Relaxed structures from a DFT study of Sc in place of Al paired with O in place of N at the 180° domain wall on (21-30) in wurtzite AlN

They can include metastable forms and reference structures, such as a clean host or a free molecule. Learned potentials proposed many of the starting structures, and made any amorphous part.

The defect with the wall at one place (Al107N107OSc, charge +1), relaxed in r2SCAN+rVV10:
216
Lattice="9.9454 0 0 0 8.2116 0 -0.0002 2.931 27.5021" pbc="T T T"
N 2.644 0.242 0.373
N 7.616 0.242 0.374
Al 4.558 0.252 0.377
Al 9.53 0.252 0.378
N 0.157 1.982 0.712
Al 2.072 1.971 0.713
N 5.13 1.982 0.712
Al 7.044 1.972 0.714
N 2.643 5.529 1.395
Al 4.562 5.53 1.4
N 7.614 5.529 1.397
Al 9.534 5.53 1.399
N 0.173 7.278 1.706
Al 2.059 7.273 1.696
N 5.146 7.279 1.707
Al 7.031 7.273 1.697
N 2.658 2.591 2.385
Al 4.547 2.589 2.377
N 7.63 2.591 2.386
Al 9.52 2.589 2.376
N 0.172 4.341 2.721
Al 2.063 4.347 2.712
N 5.145 4.341 2.725
Al 7.035 4.347 2.716
N 2.655 7.868 3.395
Al 4.551 7.869 3.396
N 7.627 7.868 3.398
Al 9.523 7.87 3.394
N 0.169 1.415 3.734
Al 2.066 1.413 3.73
N 5.142 1.415 3.737
Al 7.039 1.414 3.733
N 2.658 4.933 4.412
Al 4.553 4.932 4.41
N 7.629 4.932 4.418
Al 9.525 4.933 4.405
N 0.171 6.691 4.746
Al 2.069 6.692 4.738
N 5.144 6.691 4.749
Al 7.041 6.692 4.742
N 2.659 2.001 5.427
Al 4.555 2 5.421
N 7.631 2.002 5.432
Al 9.528 2 5.417
N 0.172 3.759 5.759
Al 2.07 3.76 5.752
N 5.146 3.758 5.769
Al 7.042 3.76 5.762
N 2.659 7.279 6.439
Al 4.556 7.279 6.433
N 7.631 7.28 6.444
Al 9.528 7.279 6.429
N 0.173 0.824 6.775
Al 2.07 0.825 6.766
N 5.146 0.826 6.782
Al 7.043 0.827 6.774
Al 9.527 4.349 7.435
N 2.663 4.347 7.453
Al 4.56 4.347 7.45
N 7.629 4.348 7.47
N 0.172 6.103 7.788
Al 2.069 6.104 7.775
N 5.146 6.107 7.798
Al 7.04 6.109 7.785
N 2.657 1.411 8.471
Al 4.555 1.413 8.46
N 7.636 1.412 8.478
Al 9.533 1.412 8.453
N 0.171 3.176 8.789
Al 2.068 3.171 8.78
N 5.152 3.167 8.818
Al 7.046 3.166 8.807
N 2.663 6.692 9.48
Al 4.553 6.693 9.479
N 7.635 6.698 9.494
Al 9.525 6.684 9.47
N 0.173 8.432 9.812
Al 2.065 8.44 9.808
N 5.155 8.45 9.824
Al 7.041 8.455 9.822
N 2.685 3.767 10.483
Al 4.566 3.777 10.487
N 7.629 3.752 10.537
Al 9.522 3.77 10.466
N 0.156 5.511 10.819
Al 2.078 5.509 10.794
N 5.133 5.516 10.82
Al 7.051 5.512 10.803
N 2.676 9.039 11.483
Al 4.588 9.045 11.487
N 7.602 9.074 11.519
Al 9.526 9.056 11.46
N 0.221 2.554 11.723
Al 2.104 2.55 11.75
N 5.143 2.599 11.887
Al 7.03 2.588 11.871
N 2.163 6.125 12.581
Al 5.23 6.114 12.592
N 7.14 6.095 12.598
Al 0.254 6.171 12.575
Al 2.751 7.849 12.928
N 4.665 7.848 12.937
Al 7.714 7.842 12.934
N 9.627 7.892 12.932
Al 4.531 3.145 13.541
Sc 0.216 3.176 13.638
N 2.454 3.152 13.559
O 7.515 3.161 13.582
N 4.631 4.95 13.931
Al 2.734 5.02 13.944
Al 7.746 4.982 13.941
N 9.606 5.09 13.968
Al 0.255 8.396 14.645
N 2.147 8.42 14.617
Al 5.237 8.439 14.612
N 7.124 8.453 14.606
Al 2.73 1.926 15.03
N 4.631 1.971 14.967
Al 7.738 1.954 15.003
N 9.599 1.889 15.09
N 2.149 5.51 15.644
Al 5.23 5.502 15.637
N 7.123 5.496 15.621
Al 0.255 5.542 15.688
Al 2.752 7.266 15.998
N 4.647 7.267 15.968
Al 7.711 7.269 15.987
N 9.603 7.27 16.015
N 7.12 2.584 16.637
Al 0.252 2.56 16.731
N 2.145 2.575 16.669
Al 5.228 2.582 16.656
Al 2.743 4.337 17.008
N 4.637 4.337 16.982
Al 7.714 4.339 17.002
N 9.612 4.33 16.996
Al 0.252 7.864 17.703
N 2.154 7.861 17.672
Al 5.227 7.857 17.676
N 7.122 7.858 17.664
Al 2.747 9.614 18.038
N 4.642 9.62 18.002
Al 7.709 9.616 18.025
N 9.603 9.611 18.057
Al 0.255 4.926 18.707
N 2.152 4.926 18.684
Al 5.226 4.926 18.691
N 7.125 4.926 18.678
Al 2.742 6.684 19.038
N 4.638 6.685 19.019
Al 7.714 6.685 19.034
N 9.611 6.682 19.034
Al 0.255 10.206 19.741
N 2.154 10.207 19.71
Al 5.226 10.207 19.711
N 7.121 10.208 19.7
N 4.639 3.755 20.034
Al 7.713 3.754 20.048
N 9.611 3.754 20.046
Al 2.743 3.755 20.052
Al 0.255 7.273 20.735
N 2.153 7.274 20.718
Al 5.228 7.273 20.724
N 7.125 7.274 20.714
Al 2.744 9.031 21.07
N 4.64 9.032 21.053
Al 7.713 9.033 21.066
N 9.61 9.029 21.071
Al 0.256 4.343 21.745
N 2.153 4.343 21.732
Al 5.229 4.341 21.737
N 7.126 4.342 21.729
Al 2.744 6.1 22.079
N 4.64 6.1 22.067
Al 7.715 6.101 22.077
N 9.612 6.099 22.075
N 7.127 9.622 22.749
Al 0.256 9.62 22.766
N 2.155 9.621 22.752
Al 5.229 9.62 22.756
Al 2.746 3.169 23.089
N 4.641 3.169 23.082
Al 7.718 3.169 23.088
N 9.614 3.169 23.087
Al 0.259 6.688 23.77
N 2.156 6.686 23.763
Al 5.232 6.688 23.765
N 7.128 6.686 23.761
Al 2.748 8.443 24.104
N 4.644 8.445 24.101
Al 7.72 8.443 24.103
N 9.615 8.444 24.107
Al 0.263 3.755 24.786
N 2.153 3.76 24.775
Al 5.235 3.755 24.783
N 7.126 3.76 24.774
Al 2.751 5.512 25.122
N 4.641 5.51 25.112
Al 7.724 5.512 25.121
N 9.613 5.51 25.115
Al 0.267 9.04 25.805
N 2.153 9.035 25.793
Al 5.24 9.04 25.801
N 7.125 9.035 25.792
Al 2.737 10.783 26.099
N 4.657 10.785 26.102
Al 7.709 10.783 26.099
N 9.629 10.784 26.104
Al 0.254 6.13 26.785
N 2.168 6.119 26.786
Al 5.227 6.13 26.784
N 7.141 6.119 26.786
Al 2.741 7.849 27.121
Al 7.713 7.849 27.121
N 4.655 7.859 27.125
N 9.627 7.859 27.126

The defect with the wall at one place (Al107N107OSc, charge +1), relaxed in r2SCAN+rVV10:
216
Lattice="9.9454 0 0 0 8.2116 0 -0.0002 2.931 27.5021" pbc="T T T"
N 2.644 0.242 0.373
N 7.616 0.242 0.374
Al 4.558 0.252 0.377
Al 9.53 0.253 0.378
N 0.158 1.982 0.712
Al 2.072 1.971 0.714
N 5.13 1.983 0.712
Al 7.044 1.972 0.714
N 2.643 5.529 1.394
Al 4.562 5.53 1.399
N 7.614 5.529 1.396
Al 9.534 5.531 1.399
N 0.173 7.279 1.706
Al 2.058 7.274 1.696
N 5.145 7.279 1.707
Al 7.031 7.274 1.697
N 2.657 2.592 2.385
Al 4.547 2.59 2.377
N 7.63 2.592 2.386
Al 9.519 2.59 2.376
N 0.172 4.342 2.721
Al 2.063 4.348 2.711
N 5.145 4.342 2.724
Al 7.035 4.347 2.715
N 2.655 7.869 3.395
Al 4.55 7.87 3.395
N 7.627 7.869 3.397
Al 9.523 7.87 3.394
N 0.169 1.415 3.734
Al 2.066 1.413 3.73
N 5.142 1.416 3.737
Al 7.038 1.414 3.733
N 2.657 4.934 4.411
Al 4.552 4.933 4.409
N 7.628 4.934 4.416
Al 9.524 4.934 4.404
N 0.17 6.692 4.746
Al 2.068 6.693 4.738
N 5.143 6.692 4.749
Al 7.041 6.694 4.742
N 2.657 2.002 5.427
Al 4.554 2.001 5.42
N 7.63 2.003 5.431
Al 9.527 2.001 5.417
N 0.171 3.76 5.756
Al 2.068 3.761 5.75
N 5.145 3.759 5.767
Al 7.04 3.761 5.76
N 2.658 7.281 6.44
Al 4.554 7.281 6.432
N 7.63 7.282 6.444
Al 9.527 7.281 6.429
N 0.172 0.827 6.776
Al 2.068 0.827 6.767
N 5.144 0.828 6.783
Al 7.042 0.829 6.774
N 2.662 4.349 7.449
Al 4.558 4.348 7.446
Al 9.525 4.35 7.431
N 7.628 4.349 7.466
N 0.171 6.103 7.787
Al 2.068 6.105 7.777
N 5.144 6.107 7.795
Al 7.04 6.109 7.786
N 2.656 1.416 8.474
Al 4.555 1.415 8.463
N 7.634 1.416 8.48
Al 9.532 1.414 8.456
N 0.169 3.182 8.786
Al 2.066 3.179 8.78
N 5.151 3.172 8.814
Al 7.044 3.172 8.805
N 2.656 6.689 9.482
Al 4.552 6.696 9.471
N 7.628 6.694 9.494
Al 9.525 6.686 9.464
N 0.166 8.436 9.812
Al 2.063 8.44 9.801
N 5.149 8.455 9.828
Al 7.042 8.456 9.817
N 2.681 3.775 10.479
Al 4.566 3.772 10.482
N 7.623 3.758 10.534
Al 9.522 3.767 10.462
N 0.168 5.518 10.844
Al 2.062 5.522 10.829
N 5.141 5.522 10.838
Al 7.028 5.522 10.831
N 2.68 9.024 11.506
Al 4.562 9.024 11.512
Al 9.517 9.037 11.487
N 7.623 9.061 11.541
N 0.217 2.55 11.714
Al 2.106 2.555 11.741
N 5.136 2.59 11.877
Al 7.028 2.59 11.861
N 2.634 6.136 12.51
Al 4.56 6.14 12.5
N 7.598 6.114 12.512
Al 9.522 6.179 12.494
Al 2.064 7.868 12.844
Al 7.037 7.854 12.85
N 0.15 7.902 12.856
N 5.128 7.864 12.86
Al 4.551 3.142 13.538
N 2.45 3.147 13.555
Sc 0.228 3.175 13.63
O 7.49 3.157 13.581
N 4.661 4.931 13.942
Al 2.72 4.996 13.972
Al 7.729 4.958 13.965
N 9.629 5.07 13.989
N 2.16 8.422 14.645
Al 5.222 8.442 14.646
N 7.138 8.453 14.631
Al 0.242 8.401 14.678
Al 2.735 1.921 15.026
Al 7.74 1.947 15
N 4.63 1.971 14.967
N 9.596 1.893 15.088
Al 5.236 5.499 15.63
N 7.123 5.499 15.626
Al 0.26 5.538 15.69
N 2.149 5.512 15.653
Al 2.755 7.266 15.998
N 4.644 7.258 15.971
Al 7.715 7.27 15.984
N 9.601 7.262 16.021
N 7.123 2.585 16.636
Al 0.254 2.562 16.73
N 2.148 2.576 16.667
Al 5.231 2.584 16.657
Al 2.748 4.334 17.014
N 4.64 4.337 16.983
Al 7.718 4.338 17.006
N 9.614 4.33 17.002
Al 0.256 7.862 17.709
N 2.156 7.858 17.675
Al 5.23 7.854 17.68
N 7.124 7.855 17.665
Al 2.748 9.612 18.036
N 4.644 9.618 18
Al 7.711 9.614 18.023
N 9.606 9.61 18.056
Al 0.257 4.925 18.71
N 2.154 4.925 18.688
Al 5.229 4.925 18.692
N 7.126 4.925 18.68
Al 2.744 6.683 19.041
N 4.64 6.683 19.021
Al 7.715 6.685 19.036
N 9.612 6.68 19.037
Al 0.257 10.204 19.74
N 2.155 10.206 19.71
Al 5.228 10.205 19.71
N 7.123 10.207 19.7
N 4.641 3.753 20.035
Al 7.715 3.753 20.049
N 9.612 3.752 20.048
Al 2.745 3.753 20.054
Al 0.256 7.272 20.737
N 2.154 7.273 20.72
Al 5.23 7.272 20.725
N 7.127 7.273 20.715
Al 2.745 9.03 21.071
N 4.641 9.031 21.053
Al 7.715 9.032 21.066
N 9.612 9.028 21.071
Al 0.257 4.341 21.747
N 2.155 4.342 21.733
Al 5.23 4.34 21.738
N 7.127 4.341 21.73
Al 2.745 6.099 22.08
N 4.642 6.099 22.068
Al 7.716 6.099 22.078
N 9.613 6.098 22.076
N 7.128 9.621 22.749
Al 0.258 9.619 22.766
N 2.156 9.621 22.753
Al 5.23 9.62 22.756
Al 2.747 3.168 23.09
N 4.643 3.168 23.082
Al 7.719 3.168 23.088
N 9.615 3.168 23.088
Al 0.26 6.687 23.771
N 2.157 6.686 23.764
Al 5.233 6.687 23.766
N 7.129 6.686 23.762
Al 2.749 8.443 24.105
N 4.645 8.444 24.101
Al 7.721 8.443 24.103
N 9.616 8.443 24.108
Al 0.263 3.754 24.787
N 2.154 3.76 24.776
Al 5.236 3.754 24.783
N 7.127 3.76 24.774
Al 2.752 5.512 25.122
N 4.642 5.509 25.113
Al 7.724 5.512 25.122
N 9.614 5.509 25.116
Al 0.268 9.04 25.805
N 2.153 9.034 25.793
Al 5.24 9.04 25.801
N 7.126 9.034 25.792
Al 2.738 10.783 26.099
N 4.657 10.784 26.103
Al 7.71 10.783 26.099
N 9.629 10.784 26.105
Al 0.254 6.13 26.786
N 2.169 6.119 26.787
Al 5.227 6.13 26.784
N 7.141 6.119 26.787
Al 2.742 7.849 27.121
Al 7.713 7.849 27.121
N 4.655 7.859 27.125
N 9.627 7.859 27.126

The defect with the wall at one place (Al107N107OSc, charge +1), relaxed in r2SCAN+rVV10:
216
Lattice="9.9454 0 0 0 8.2116 0 -0.0002 2.931 27.5021" pbc="T T T"
N 2.648 0.242 0.376
N 7.62 0.242 0.376
Al 4.562 0.252 0.379
Al 9.533 0.253 0.379
N 0.161 1.982 0.712
Al 2.075 1.972 0.715
N 5.133 1.983 0.714
Al 7.048 1.972 0.715
N 2.646 5.529 1.396
Al 4.565 5.53 1.401
N 7.617 5.529 1.397
Al 9.537 5.531 1.399
N 0.176 7.279 1.707
Al 2.062 7.273 1.697
N 5.149 7.279 1.709
Al 7.034 7.274 1.698
N 2.661 2.592 2.386
Al 4.55 2.589 2.378
N 7.633 2.592 2.387
Al 9.523 2.589 2.376
N 0.175 4.342 2.72
Al 2.066 4.347 2.713
N 5.148 4.342 2.726
Al 7.038 4.347 2.715
N 2.658 7.868 3.397
Al 4.553 7.87 3.398
N 7.63 7.868 3.399
Al 9.526 7.87 3.395
N 0.172 1.414 3.733
Al 2.069 1.413 3.731
N 5.145 1.415 3.739
Al 7.041 1.414 3.733
N 2.66 4.934 4.412
Al 4.555 4.933 4.411
N 7.631 4.933 4.417
Al 9.527 4.933 4.403
N 0.173 6.691 4.747
Al 2.071 6.692 4.741
Al 7.044 6.693 4.744
N 5.146 6.692 4.753
N 2.661 2.001 5.428
Al 4.557 2.001 5.422
N 7.632 2.002 5.432
Al 9.53 2 5.415
N 0.175 3.758 5.753
Al 2.072 3.76 5.752
N 5.147 3.759 5.77
Al 7.042 3.76 5.759
N 2.661 7.28 6.443
Al 4.557 7.28 6.436
N 7.633 7.28 6.447
Al 9.531 7.279 6.429
N 0.175 0.825 6.773
Al 2.071 0.826 6.768
N 5.147 0.827 6.786
Al 7.044 0.827 6.773
Al 4.56 4.347 7.45
Al 9.528 4.348 7.425
N 2.665 4.348 7.452
N 7.631 4.347 7.465
N 0.174 6.099 7.787
Al 2.072 6.104 7.782
N 5.147 6.107 7.801
Al 7.042 6.107 7.787
N 2.659 1.415 8.474
Al 4.556 1.413 8.465
N 7.636 1.413 8.481
Al 9.535 1.411 8.451
N 0.172 3.179 8.774
Al 2.07 3.177 8.785
N 5.152 3.171 8.818
Al 7.044 3.169 8.801
N 2.66 6.689 9.489
Al 4.557 6.693 9.482
N 7.633 6.689 9.499
Al 9.532 6.68 9.466
N 0.172 8.428 9.799
Al 2.068 8.444 9.805
Al 7.04 8.449 9.813
N 5.149 8.454 9.832
Al 9.529 3.768 10.443
N 2.677 3.771 10.488
Al 4.564 3.769 10.489
N 7.625 3.752 10.532
Al 2.069 5.521 10.832
N 5.147 5.521 10.85
Al 7.036 5.518 10.832
N 0.168 5.517 10.851
N 2.677 9.029 11.512
Al 4.559 9.022 11.521
N 7.627 9.045 11.538
Al 9.524 9.017 11.468
N 0.212 2.534 11.682
Al 2.087 2.565 11.774
Al 7.014 2.566 11.835
N 5.133 2.589 11.89
N 2.671 6.12 12.534
Al 4.552 6.112 12.535
N 7.628 6.081 12.548
Al 9.52 6.155 12.531
N 0.148 7.899 12.848
Al 2.073 7.869 12.845
Al 7.044 7.845 12.853
N 5.133 7.851 12.859
N 2.484 3.181 13.548
Al 4.476 3.196 13.535
O 7.587 3.168 13.56
Sc 9.848 3.169 13.561
N 5.117 4.902 13.875
Al 7.026 4.937 13.883
Al 2.096 5.006 13.901
N 0.183 5.105 13.923
N 2.161 8.432 14.641
Al 5.211 8.463 14.636
N 7.132 8.451 14.63
Al 0.25 8.401 14.67
Al 7.729 1.926 15.036
Al 2.712 1.95 15.009
N 4.62 1.992 14.958
N 9.59 1.886 15.098
N 7.14 5.505 15.644
N 2.201 5.526 15.689
Al 5.209 5.519 15.677
Al 0.278 5.55 15.727
Al 2.765 7.276 15.995
N 4.649 7.279 15.969
Al 7.721 7.261 15.98
N 9.603 7.266 16.017
N 7.115 2.59 16.643
Al 0.263 2.566 16.726
N 2.15 2.581 16.669
Al 5.221 2.584 16.653
Al 2.756 4.337 17.017
N 4.644 4.335 16.996
Al 7.723 4.343 17.002
N 9.616 4.33 17.002
Al 0.26 7.869 17.708
N 2.159 7.865 17.676
Al 5.236 7.863 17.683
N 7.13 7.859 17.663
Al 2.75 9.617 18.035
N 4.646 9.622 18.003
Al 7.714 9.616 18.03
N 9.608 9.616 18.055
Al 0.262 4.926 18.715
N 2.158 4.925 18.694
Al 5.236 4.927 18.701
N 7.133 4.926 18.682
Al 2.746 6.686 19.038
N 4.645 6.686 19.02
Al 7.72 6.687 19.035
N 9.617 6.683 19.035
Al 0.261 10.207 19.741
N 2.159 10.208 19.712
Al 5.231 10.208 19.713
N 7.126 10.209 19.703
N 4.645 3.755 20.04
Al 2.748 3.755 20.057
Al 7.719 3.755 20.052
N 9.616 3.754 20.05
Al 0.261 7.274 20.736
N 2.159 7.275 20.72
Al 5.234 7.274 20.726
N 7.13 7.275 20.715
Al 2.749 9.032 21.071
N 4.645 9.033 21.055
Al 7.718 9.033 21.068
N 9.615 9.03 21.072
Al 0.261 4.343 21.749
N 2.158 4.343 21.737
Al 5.234 4.342 21.742
N 7.131 4.343 21.732
Al 2.749 6.101 22.081
N 4.646 6.101 22.069
Al 7.72 6.101 22.079
N 9.617 6.1 22.076
Al 0.261 9.62 22.767
N 2.16 9.622 22.754
Al 5.234 9.621 22.758
N 7.131 9.622 22.751
Al 2.751 3.169 23.092
N 4.646 3.169 23.085
Al 7.723 3.17 23.09
N 9.618 3.169 23.09
Al 0.264 6.689 23.771
N 2.161 6.687 23.765
Al 5.237 6.688 23.767
N 7.133 6.687 23.763
Al 2.753 8.443 24.106
N 4.648 8.445 24.103
Al 7.724 8.444 24.104
N 9.62 8.444 24.108
Al 0.267 3.755 24.788
N 2.158 3.76 24.778
Al 5.24 3.755 24.785
N 7.13 3.76 24.776
Al 2.756 5.513 25.123
N 4.645 5.51 25.114
Al 7.728 5.513 25.122
N 9.617 5.51 25.116
Al 0.271 9.04 25.805
N 2.157 9.035 25.794
Al 5.244 9.04 25.803
N 7.129 9.035 25.793
Al 2.741 10.783 26.101
N 4.661 10.785 26.105
Al 7.713 10.783 26.1
N 9.633 10.784 26.106
Al 0.258 6.13 26.786
N 2.173 6.12 26.788
Al 5.231 6.13 26.785
N 7.145 6.119 26.788
Al 2.745 7.85 27.122
Al 7.716 7.849 27.122
N 4.659 7.86 27.126
N 9.63 7.859 27.126

The defect with the wall at one place (Al107N107OSc, charge +1), relaxed in r2SCAN+rVV10:
216
Lattice="9.9454 0 0 0 8.2116 0 -0.0002 2.931 27.5021" pbc="T T T"
N 2.649 0.242 0.376
N 7.621 0.242 0.375
Al 4.563 0.253 0.38
Al 9.535 0.253 0.379
N 0.161 1.983 0.713
Al 2.076 1.971 0.715
N 5.134 1.984 0.715
Al 7.049 1.971 0.715
N 2.646 5.528 1.397
Al 4.565 5.53 1.402
N 7.617 5.528 1.397
Al 9.537 5.53 1.4
N 0.175 7.279 1.708
Al 2.061 7.273 1.697
N 5.148 7.279 1.71
Al 7.034 7.273 1.698
N 2.659 2.591 2.388
Al 4.549 2.589 2.379
N 7.632 2.591 2.388
Al 9.521 2.589 2.376
N 0.174 4.341 2.722
Al 2.064 4.346 2.714
N 5.146 4.341 2.727
Al 7.036 4.346 2.715
N 2.655 7.867 3.398
Al 4.551 7.869 3.398
N 7.627 7.867 3.399
Al 9.523 7.869 3.395
N 0.169 1.414 3.735
Al 2.066 1.412 3.732
N 5.141 1.414 3.74
Al 7.038 1.413 3.734
N 2.656 4.932 4.415
Al 4.551 4.931 4.412
N 7.627 4.932 4.417
Al 9.523 4.932 4.405
N 0.168 6.69 4.748
Al 2.067 6.691 4.742
Al 7.039 6.692 4.743
N 5.141 6.691 4.753
N 2.655 1.999 5.431
Al 4.551 1.999 5.423
N 7.627 2 5.433
Al 9.525 1.999 5.417
N 0.169 3.757 5.757
Al 2.066 3.758 5.756
N 5.141 3.757 5.771
Al 7.037 3.758 5.759
N 2.654 7.278 6.444
Al 4.55 7.278 6.436
N 7.626 7.279 6.446
Al 9.524 7.277 6.43
N 0.167 0.823 6.776
Al 2.064 0.824 6.771
N 5.139 0.825 6.787
Al 7.036 0.825 6.773
Al 9.522 4.346 7.431
N 2.655 4.344 7.458
Al 4.55 4.345 7.451
N 7.624 4.346 7.465
N 0.166 6.099 7.788
Al 2.064 6.102 7.783
N 5.138 6.104 7.801
Al 7.034 6.105 7.785
N 2.65 1.412 8.477
Al 4.547 1.411 8.467
N 7.625 1.412 8.481
Al 9.524 1.409 8.454
N 0.162 3.174 8.784
Al 2.06 3.172 8.794
N 5.14 3.171 8.821
Al 7.034 3.169 8.797
N 2.65 6.688 9.489
Al 4.545 6.69 9.48
N 7.623 6.687 9.494
Al 9.522 6.68 9.466
N 0.161 8.431 9.806
Al 2.06 8.444 9.813
N 5.139 8.45 9.834
Al 7.032 8.444 9.813
N 2.652 3.765 10.5
Al 4.538 3.767 10.493
N 7.619 3.753 10.529
Al 9.526 3.763 10.456
N 0.157 5.518 10.846
Al 2.058 5.521 10.833
N 5.135 5.519 10.849
Al 7.025 5.52 10.828
N 2.654 9.023 11.52
Al 4.538 9.02 11.516
N 7.617 9.041 11.536
Al 9.524 9.02 11.476
N 0.194 2.546 11.732
Al 2.075 2.569 11.817
Al 6.969 2.555 11.789
N 5.106 2.585 11.879
N 2.653 6.115 12.533
Al 4.534 6.106 12.531
N 7.623 6.085 12.54
Al 9.524 6.14 12.527
N 0.159 7.891 12.871
Al 2.055 7.868 12.88
N 5.144 7.854 12.881
Al 7.028 7.854 12.879
N 2.576 3.167 13.566
Al 4.484 3.172 13.571
O 7.482 3.164 13.56
Sc 9.596 3.17 13.577
N 5.096 4.913 13.876
Al 2.091 4.965 13.886
Al 6.98 4.971 13.869
N 0.179 5.065 13.908
N 7.62 8.465 14.547
N 2.649 8.447 14.558
Al 9.546 8.429 14.581
Al 4.552 8.46 14.553
Al 6.984 1.929 14.94
Al 2.091 1.955 14.944
N 5.105 1.999 14.896
N 0.188 1.898 15.021
N 7.139 5.498 15.635
N 2.202 5.519 15.674
Al 5.21 5.526 15.677
Al 0.29 5.552 15.707
Al 7.713 7.237 16.009
Al 2.759 7.253 16.018
N 4.675 7.267 15.994
N 9.617 7.252 16.024
N 2.21 2.595 16.7
Al 5.21 2.599 16.705
N 7.146 2.588 16.658
Al 0.292 2.582 16.753
Al 2.772 4.343 17.014
N 4.654 4.347 17.002
Al 7.739 4.334 16.992
N 9.629 4.335 16.993
Al 0.274 7.871 17.691
N 2.166 7.87 17.675
Al 5.25 7.864 17.681
N 7.138 7.864 17.666
Al 2.769 9.62 18.035
N 4.658 9.616 18.017
Al 7.734 9.621 18.017
N 9.621 9.617 18.044
Al 0.273 4.935 18.709
N 2.169 4.934 18.692
Al 5.251 4.936 18.706
N 7.148 4.93 18.675
Al 2.757 6.691 19.041
N 4.656 6.692 19.024
Al 7.734 6.689 19.036
N 9.629 6.691 19.03
Al 0.273 10.207 19.737
N 2.17 10.209 19.713
Al 5.247 10.209 19.721
N 7.141 10.209 19.698
N 4.657 3.757 20.038
Al 7.731 3.757 20.046
N 9.628 3.757 20.043
Al 2.758 3.758 20.053
Al 0.271 7.277 20.733
N 2.168 7.279 20.721
Al 5.244 7.277 20.728
N 7.141 7.277 20.715
Al 2.758 9.036 21.073
N 4.655 9.035 21.059
Al 7.729 9.036 21.066
N 9.625 9.033 21.068
Al 0.271 4.345 21.745
N 2.168 4.345 21.735
Al 5.243 4.344 21.742
N 7.14 4.344 21.728
Al 2.757 6.103 22.081
N 4.654 6.102 22.07
Al 7.729 6.103 22.078
N 9.626 6.102 22.073
N 7.14 9.623 22.75
Al 0.269 9.622 22.765
N 2.168 9.624 22.755
Al 5.242 9.623 22.761
Al 2.758 3.171 23.091
N 4.654 3.171 23.085
Al 7.73 3.171 23.088
N 9.626 3.171 23.087
Al 0.27 6.69 23.77
N 2.167 6.688 23.765
Al 5.243 6.69 23.768
N 7.14 6.688 23.762
Al 2.759 8.445 24.106
N 4.654 8.446 24.104
Al 7.731 8.445 24.103
N 9.626 8.446 24.107
Al 0.272 3.756 24.787
N 2.163 3.761 24.777
Al 5.245 3.756 24.786
N 7.136 3.761 24.774
Al 2.76 5.514 25.123
N 4.65 5.512 25.114
Al 7.733 5.513 25.122
N 9.622 5.511 25.115
Al 0.275 9.041 25.805
N 2.161 9.035 25.795
Al 5.248 9.041 25.804
N 7.133 9.035 25.793
Al 2.745 10.784 26.1
N 4.664 10.786 26.105
Al 7.717 10.784 26.099
N 9.636 10.786 26.105
Al 0.261 6.131 26.786
N 2.175 6.119 26.788
Al 5.233 6.131 26.786
N 7.148 6.119 26.788
Al 2.747 7.849 27.123
Al 7.719 7.849 27.122
N 4.661 7.861 27.127
N 9.633 7.86 27.127
